Relaxed structures from a DFT study of CO2 adsorbed on Al-terminated γ-TiAl(110)

They can include metastable forms and reference structures, such as a clean host or a free molecule. Learned potentials proposed many of the starting structures, and made any amorphous part.

A slab (Al48CO2Ti36), relaxed in rev-vdW-DF2 with the first 48 atoms held:
87
Lattice="12.1905 0 0 -4.0635 11.2331 0 0 0 22.5" pbc="T T F"
Al 0 1.404 6
Al 4.064 1.404 6
Al 8.127 1.404 6
Al 0 4.212 6
Al 4.064 4.212 6
Al 8.127 4.212 6
Al 0 7.021 6
Al 4.064 7.021 6
Al 8.127 7.021 6
Al 0 9.829 6
Al 4.064 9.829 6
Al 8.127 9.829 6
Ti 2.032 0 7.404
Ti 6.095 0 7.404
Ti 10.159 0 7.404
Ti 2.032 2.808 7.404
Ti 6.095 2.808 7.404
Ti 10.159 2.808 7.404
Ti -2.032 5.617 7.404
Ti 2.032 5.617 7.404
Ti 6.095 5.617 7.404
Ti -2.032 8.425 7.404
Ti 2.032 8.425 7.404
Ti 6.095 8.425 7.404
Al 0 1.404 8.808
Al 4.064 1.404 8.808
Al 8.127 1.404 8.808
Al 0 4.212 8.808
Al 4.064 4.212 8.808
Al 8.127 4.212 8.808
Al 0 7.021 8.808
Al 4.064 7.021 8.808
Al 8.127 7.021 8.808
Al 0 9.829 8.808
Al 4.064 9.829 8.808
Al 8.127 9.829 8.808
Ti 2.032 0 10.212
Ti 6.095 0 10.212
Ti 10.159 0 10.212
Ti 2.032 2.808 10.212
Ti 6.095 2.808 10.212
Ti 10.159 2.808 10.212
Ti -2.032 5.617 10.212
Ti 2.032 5.617 10.212
Ti 6.095 5.617 10.212
Ti -2.032 8.425 10.212
Ti 2.032 8.425 10.212
Ti 6.095 8.425 10.212
Al 0.005 1.421 11.624
Al 4.063 1.404 11.636
Al 8.123 1.386 11.623
Al 0.006 4.223 11.633
Al 4.061 4.214 11.633
Al 8.124 4.211 11.621
Al 8.127 7.02 11.636
Al -0.005 9.83 11.629
Al 4.066 9.82 11.627
Al 8.13 9.829 11.622
Al 0.002 7.02 11.672
Al 4.062 7.019 11.672
Ti 1.998 0.033 13.021
Ti 10.19 0.006 13.01
Ti 6.127 2.77 13.02
Ti 10.126 2.796 13.009
Ti 2.033 2.85 13.063
Ti 6.092 5.594 13.055
Ti 10.157 5.6 13.058
Ti 2.037 5.668 13.145
Ti -2.03 8.445 13.056
Ti 2.026 8.409 13.074
Ti 6.097 8.438 13.059
Ti 2.034 11.184 13.059
Al -0.014 1.423 14.349
Al 4.065 1.398 14.344
Al 8.139 1.377 14.349
Al -0.071 4.179 14.34
Al 4.137 4.165 14.343
Al -0.073 9.866 14.349
Al 4.133 9.851 14.347
Al 8.124 4.191 14.352
Al 8.127 7.018 14.37
Al 8.13 9.846 14.354
Al -0.367 7.025 14.587
Al 4.428 7.015 14.588
C 2.034 6.764 15.203
O 0.936 6.997 15.877
O 3.13 6.988 15.882

A slab (Al48CO2Ti36), relaxed in rev-vdW-DF2 with the first 48 atoms held:
87
Lattice="12.1905 0 0 -4.0635 11.2331 0 0 0 22.5" pbc="T T F"
Al 0 1.404 6
Al 4.064 1.404 6
Al 8.127 1.404 6
Al 0 4.212 6
Al 4.064 4.212 6
Al 8.127 4.212 6
Al 0 7.021 6
Al 4.064 7.021 6
Al 8.127 7.021 6
Al 0 9.829 6
Al 4.064 9.829 6
Al 8.127 9.829 6
Ti 2.032 0 7.404
Ti 6.095 0 7.404
Ti 10.159 0 7.404
Ti 2.032 2.808 7.404
Ti 6.095 2.808 7.404
Ti 10.159 2.808 7.404
Ti -2.032 5.617 7.404
Ti 2.032 5.617 7.404
Ti 6.095 5.617 7.404
Ti -2.032 8.425 7.404
Ti 2.032 8.425 7.404
Ti 6.095 8.425 7.404
Al 0 1.404 8.808
Al 4.064 1.404 8.808
Al 8.127 1.404 8.808
Al 0 4.212 8.808
Al 4.064 4.212 8.808
Al 8.127 4.212 8.808
Al 0 7.021 8.808
Al 4.064 7.021 8.808
Al 8.127 7.021 8.808
Al 0 9.829 8.808
Al 4.064 9.829 8.808
Al 8.127 9.829 8.808
Ti 2.032 0 10.212
Ti 6.095 0 10.212
Ti 10.159 0 10.212
Ti 2.032 2.808 10.212
Ti 6.095 2.808 10.212
Ti 10.159 2.808 10.212
Ti -2.032 5.617 10.212
Ti 2.032 5.617 10.212
Ti 6.095 5.617 10.212
Ti -2.032 8.425 10.212
Ti 2.032 8.425 10.212
Ti 6.095 8.425 10.212
Al 0.003 1.404 11.627
Al -0.001 4.212 11.617
Al 4.053 4.231 11.623
Al 8.122 4.186 11.643
Al -0.004 7.039 11.62
Al 4.062 7.037 11.642
Al 8.135 6.988 11.618
Al 0.004 9.847 11.642
Al 4.065 9.837 11.648
Al 8.136 9.822 11.611
Al 4.06 1.394 11.668
Al 8.126 1.398 11.694
Ti 2.038 2.841 13.024
Ti -2.006 5.59 13.017
Ti 1.979 5.677 13.011
Ti -2.058 8.405 12.996
Ti 6.189 8.373 13.02
Ti -2.046 11.226 13.04
Ti 6.003 2.797 13.145
Ti 10.191 2.804 13.072
Ti 6.099 5.579 13.055
Ti 1.995 8.49 13.071
Ti 6.143 11.183 13.057
Ti 6.121 0.037 13.233
Al 3.939 4.303 14.333
Al 4.065 7.034 14.333
Al 4.195 9.729 14.334
Al 0.033 1.405 14.366
Al 0.015 4.227 14.351
Al 8.149 4.172 14.355
Al -0.028 7.042 14.354
Al 8.164 6.963 14.357
Al -0.112 9.817 14.365
Al 8.159 9.795 14.355
Al 8.519 1.347 14.558
Al 3.66 1.426 14.605
C 5.853 1.747 14.991
O 6.876 0.853 15.213
O 4.905 1.656 15.922

A slab (Al48CO2Ti36), relaxed in rev-vdW-DF2 with the first 48 atoms held:
87
Lattice="12.1905 0 0 -4.0635 11.2331 0 0 0 22.5" pbc="T T F"
Al 0 1.404 6
Al 4.064 1.404 6
Al 8.127 1.404 6
Al 0 4.212 6
Al 4.064 4.212 6
Al 8.127 4.212 6
Al 0 7.021 6
Al 4.064 7.021 6
Al 8.127 7.021 6
Al 0 9.829 6
Al 4.064 9.829 6
Al 8.127 9.829 6
Ti 2.032 0 7.404
Ti 6.095 0 7.404
Ti 10.159 0 7.404
Ti 2.032 2.808 7.404
Ti 6.095 2.808 7.404
Ti 10.159 2.808 7.404
Ti -2.032 5.617 7.404
Ti 2.032 5.617 7.404
Ti 6.095 5.617 7.404
Ti -2.032 8.425 7.404
Ti 2.032 8.425 7.404
Ti 6.095 8.425 7.404
Al 0 1.404 8.808
Al 4.064 1.404 8.808
Al 8.127 1.404 8.808
Al 0 4.212 8.808
Al 4.064 4.212 8.808
Al 8.127 4.212 8.808
Al 0 7.021 8.808
Al 4.064 7.021 8.808
Al 8.127 7.021 8.808
Al 0 9.829 8.808
Al 4.064 9.829 8.808
Al 8.127 9.829 8.808
Ti 2.032 0 10.212
Ti 6.095 0 10.212
Ti 10.159 0 10.212
Ti 2.032 2.808 10.212
Ti 6.095 2.808 10.212
Ti 10.159 2.808 10.212
Ti -2.032 5.617 10.212
Ti 2.032 5.617 10.212
Ti 6.095 5.617 10.212
Ti -2.032 8.425 10.212
Ti 2.032 8.425 10.212
Ti 6.095 8.425 10.212
Al 0 1.393 11.616
Al 4.084 1.435 11.628
Al 8.119 1.398 11.634
Al -0.026 4.205 11.609
Al 4.073 4.234 11.646
Al 8.129 4.215 11.637
Al -0.022 7.024 11.618
Al 8.153 7.021 11.64
Al 0.003 9.845 11.616
Al 8.14 9.826 11.63
Al 4.049 7.021 11.691
Al 4.063 9.805 11.668
Ti 2.089 0.046 12.984
Ti 1.987 2.82 13.012
Ti 10.178 2.764 13.001
Ti 1.925 5.586 13.01
Ti -2.018 8.455 13.04
Ti 6.122 11.208 13.008
Ti 6.077 0.027 13.07
Ti 6.12 2.867 13.076
Ti 10.137 5.608 13.055
Ti 6.166 5.652 13.128
Ti 1.945 8.443 13.05
Ti 6.151 8.406 13.092
Al 0.002 1.384 14.343
Al 4.054 1.456 14.349
Al 4.015 4.22 14.331
Al 8.307 9.9 14.335
Al 8.16 1.381 14.353
Al -0.037 4.19 14.351
Al 8.234 4.169 14.381
Al -0.026 7.016 14.358
Al -0.017 9.868 14.358
Al 3.606 6.925 14.542
Al 3.874 9.814 14.486
Al 8.438 7.078 14.554
O 6.559 7.018 14.802
C 5.346 7.677 14.997
O 5.498 9.017 15.192

A slab (Al48CO2Ti36), relaxed in rev-vdW-DF2 with the first 48 atoms held:
87
Lattice="12.1905 0 0 -4.0635 11.2331 0 0 0 22.5" pbc="T T F"
Al 0 1.404 6
Al 4.064 1.404 6
Al 8.127 1.404 6
Al 0 4.212 6
Al 4.064 4.212 6
Al 8.127 4.212 6
Al 0 7.021 6
Al 4.064 7.021 6
Al 8.127 7.021 6
Al 0 9.829 6
Al 4.064 9.829 6
Al 8.127 9.829 6
Ti 2.032 0 7.404
Ti 6.095 0 7.404
Ti 10.159 0 7.404
Ti 2.032 2.808 7.404
Ti 6.095 2.808 7.404
Ti 10.159 2.808 7.404
Ti -2.032 5.617 7.404
Ti 2.032 5.617 7.404
Ti 6.095 5.617 7.404
Ti -2.032 8.425 7.404
Ti 2.032 8.425 7.404
Ti 6.095 8.425 7.404
Al 0 1.404 8.808
Al 4.064 1.404 8.808
Al 8.127 1.404 8.808
Al 0 4.212 8.808
Al 4.064 4.212 8.808
Al 8.127 4.212 8.808
Al 0 7.021 8.808
Al 4.064 7.021 8.808
Al 8.127 7.021 8.808
Al 0 9.829 8.808
Al 4.064 9.829 8.808
Al 8.127 9.829 8.808
Ti 2.032 0 10.212
Ti 6.095 0 10.212
Ti 10.159 0 10.212
Ti 2.032 2.808 10.212
Ti 6.095 2.808 10.212
Ti 10.159 2.808 10.212
Ti -2.032 5.617 10.212
Ti 2.032 5.617 10.212
Ti 6.095 5.617 10.212
Ti -2.032 8.425 10.212
Ti 2.032 8.425 10.212
Ti 6.095 8.425 10.212
Al 0.016 1.391 11.647
Al 4.038 1.403 11.629
Al 8.115 1.411 11.646
Al 0.021 4.226 11.603
Al 4.052 4.228 11.634
Al 8.127 4.2 11.645
Al 0.007 7.027 11.62
Al 4.078 7.022 11.646
Al 8.121 7.013 11.643
Al -0.004 9.835 11.625
Al 8.12 9.826 11.638
Al 4.075 9.848 11.654
Ti 10.243 2.808 12.939
Ti 6.052 0.004 13.035
Ti 5.998 2.816 13.002
Ti -2.026 5.625 12.999
Ti 2.026 5.628 13.037
Ti -2.006 8.434 13.016
Ti 2.024 8.427 13.034
Ti 10.145 0.058 13.125
Ti 2.01 2.824 13.095
Ti 6.135 5.592 13.104
Ti 6.095 8.436 13.07
Ti -2.053 11.226 13.081
Al -0.016 4.231 14.329
Al 8.175 9.793 14.346
Al 7.896 1.301 14.436
Al 4.053 1.405 14.373
Al 4.046 4.229 14.371
Al 8.204 4.193 14.428
Al -0.007 7.02 14.35
Al 4.06 7.019 14.366
Al 8.173 7.026 14.371
Al -0.008 9.823 14.356
Al 4.052 9.816 14.378
Al 0.247 1.404 14.616
C 10.142 1.972 14.803
O 8.894 2.588 15.354
O 10.879 1.347 15.69

A slab (Al48CO2Ti36), relaxed in rev-vdW-DF2 with the first 48 atoms held:
87
Lattice="12.1905 0 0 -4.0635 11.2331 0 0 0 22.5" pbc="T T F"
Al 0 1.404 6
Al 4.064 1.404 6
Al 8.127 1.404 6
Al 0 4.212 6
Al 4.064 4.212 6
Al 8.127 4.212 6
Al 0 7.021 6
Al 4.064 7.021 6
Al 8.127 7.021 6
Al 0 9.829 6
Al 4.064 9.829 6
Al 8.127 9.829 6
Ti 2.032 0 7.404
Ti 6.095 0 7.404
Ti 10.159 0 7.404
Ti 2.032 2.808 7.404
Ti 6.095 2.808 7.404
Ti 10.159 2.808 7.404
Ti -2.032 5.617 7.404
Ti 2.032 5.617 7.404
Ti 6.095 5.617 7.404
Ti -2.032 8.425 7.404
Ti 2.032 8.425 7.404
Ti 6.095 8.425 7.404
Al 0 1.404 8.808
Al 4.064 1.404 8.808
Al 8.127 1.404 8.808
Al 0 4.212 8.808
Al 4.064 4.212 8.808
Al 8.127 4.212 8.808
Al 0 7.021 8.808
Al 4.064 7.021 8.808
Al 8.127 7.021 8.808
Al 0 9.829 8.808
Al 4.064 9.829 8.808
Al 8.127 9.829 8.808
Ti 2.032 0 10.212
Ti 6.095 0 10.212
Ti 10.159 0 10.212
Ti 2.032 2.808 10.212
Ti 6.095 2.808 10.212
Ti 10.159 2.808 10.212
Ti -2.032 5.617 10.212
Ti 2.032 5.617 10.212
Ti 6.095 5.617 10.212
Ti -2.032 8.425 10.212
Ti 2.032 8.425 10.212
Ti 6.095 8.425 10.212
Al -0.029 1.385 11.599
Al 4.071 1.41 11.64
Al 8.137 1.388 11.632
Al 8.153 4.211 11.624
Al 8.131 7.02 11.617
Al 0.011 9.829 11.647
Al 4.047 9.824 11.646
Al 8.117 9.829 11.617
Al -0.014 4.238 11.662
Al 4.075 4.212 11.656
Al 0.012 7.019 11.654
Al 4.046 6.996 11.665
Ti 1.951 2.776 12.89
Ti 6.187 2.796 12.997
Ti 6.158 5.616 13.02
Ti -2.077 8.43 13.017
Ti 6.104 8.428 13.024
Ti -2.03 11.227 13.005
Ti 6.094 11.229 13.036
Ti 6.062 0.013 13.106
Ti 10.176 2.795 13.09
Ti -2.034 5.639 13.081
Ti 2.044 8.395 13.09
Ti 2.028 5.54 13.259
Al 0.018 1.4 14.33
Al 8.142 1.39 14.369
Al 3.983 1.451 14.428
Al 8.132 4.21 14.369
Al 4.115 7.033 14.384
Al 8.126 7.039 14.357
Al -0.086 7.083 14.354
Al -0.043 9.831 14.374
Al 4.073 9.83 14.369
Al 8.125 9.845 14.35
Al 4.377 4.309 14.467
Al -0.264 4.23 14.587
C 2.15 3.647 14.714
O 3.313 3.1 15.414
O 1.401 4.496 15.431
